Relaxed structures from a DFT study of these cases:
- butanethiol adsorbed on amorphous SiO2 with 4.1 Si-CH3 per nm²
- the reaction BuSH → SBu* + H* (by S-H scission, opening one of the surface's Si-O bonds; BuSH = butanethiol) on amorphous SiO2 with 4.1 Si-CH3 per nm²

They can include metastable forms and reference structures, such as a clean host or a free molecule. Learned potentials proposed many of the starting structures, and made any amorphous part.

A slab (C10H34O54SSi29), relaxed in r2SCAN+rVV10 with the first 34 atoms held:
128
Lattice="12.0481 0 0 -0.1842 12.0409 0 0 0 32.5" pbc="T T F"
H 6.495 8.504 6
H 1.397 2.37 6.221
H 5.891 4.253 6.189
H 11.44 11.547 6.236
O 0.269 11.59 6.618
O 0.771 2.226 6.933
O 8.161 3.645 7.092
H 10.634 4.226 7.212
Si 6.606 3.958 7.436
Si 6.571 8.685 7.449
Si 0.771 0.764 7.654
O 7.192 10.182 7.744
H 2.94 4.14 7.884
Si 9.444 3.98 8.027
O 5.941 2.668 8.148
O 7.549 7.546 8.092
O 5.076 8.57 8.086
O 2.237 0.405 8.21
O 6.488 5.182 8.481
O 9.145 0.083 8.704
O 11.695 0.874 8.784
O 9.067 5.368 8.81
O 3.884 10.753 8.875
O 9.703 2.679 8.951
Si 7.654 6.183 8.968
Si 7.948 10.878 9
Si 3.326 0.06 9.346
Si 10.2 1.178 9.301
Si 4.285 9.267 9.312
O 8.806 9.659 9.647
O 2.968 8.441 9.835
O 6.863 11.426 10.101
O 5.329 9.28 10.562
O 2.308 11.819 10.685
Si 2.932 4.258 9.314
O 4.447 1.18 9.646
Si 5.307 2.542 9.635
O 2.759 5.834 9.598
O 1.741 3.354 9.937
O 4.327 3.777 9.966
O 7.345 6.435 10.538
Si 2.977 7.022 10.637
O 6.485 2.653 10.727
O 10.298 1.139 10.92
Si 9.187 9.519 11.245
O 11.685 3.311 11.402
O 4.386 6.997 11.428
Si 1.25 3.168 11.47
O 8.939 3.25 11.684
O 9.061 7.981 11.672
O 10.609 10.071 11.746
Si 7.068 11.522 11.707
O 1.822 6.844 11.786
Si 7.515 2.499 11.944
Si 10.374 2.48 11.853
Si 5.066 8.402 11.92
Si 7.743 7.09 11.959
Si 1.952 0.227 12.123
O 7.858 0.926 12.082
O 1.879 1.844 12.14
O 8.092 10.352 12.084
H 1.241 8.181 12.312
O 1.886 4.338 12.365
O 0.258 11.846 12.441
O 6.501 7.997 12.536
O 5.81 11.322 12.701
O 0.873 8.947 12.784
O 3.999 9.157 12.883
Si 11.108 10.945 13.022
Si 1.771 5.775 13.054
O 8.137 6.046 13.109
O 2.801 11.62 13.179
O 10.609 2.213 13.423
O 6.896 2.955 13.37
O 9.873 11.805 13.618
O 0.358 5.849 13.833
Si 3.383 10.285 13.904
S 3.426 6.16 14.3
H 8.78 3.757 14.351
Si 0.793 9.176 14.376
O 11.625 10.24 14.401
Si 5.92 11.393 14.358
Si 10.034 1.13 14.494
Si 8.788 6.115 14.615
O 10.156 7.029 14.617
H 10.379 4.246 14.747
H 7.191 9.413 14.691
O 6.009 0.904 14.8
Si 7.035 2.153 14.801
H 2.05 3.434 14.762
H 8.306 10.769 14.761
O 8.518 1.489 14.941
H 3.782 3.253 14.861
O 2.226 9.721 14.873
O 4.562 10.711 14.904
C 9.335 4.406 15.011
Si 11.654 6.606 15.084
C 7.317 10.435 15.052
C 2.908 3.599 15.423
O 0.441 7.96 15.365
H 6.537 6.681 15.495
H 2.176 0.969 15.599
C 3.061 5.077 15.738
H 0.064 0.792 15.752
C 7.57 6.832 15.818
H 7.73 7.902 15.939
C 11.088 1.076 15.995
H 9.186 4.098 16.043
H 6.672 4.304 15.971
H 3.856 1.016 16.088
H 7.234 10.429 16.142
C 6.565 3.247 16.205
H 2.189 5.47 16.26
C 2.846 1.272 16.408
H 3.922 5.237 16.391
H 11.105 2.05 16.489
H 5.52 3.058 16.457
H 11.955 4.575 16.495
H 10.702 0.342 16.705
C 2.725 2.763 16.689
C 11.691 5.62 16.655
H 7.692 6.373 16.802
H 1.75 2.991 17.135
H 7.163 3.027 17.091
H 10.722 5.644 17.156
H 2.604 0.67 17.285
H 0.372 6.06 17.337
H 3.471 3.058 17.437
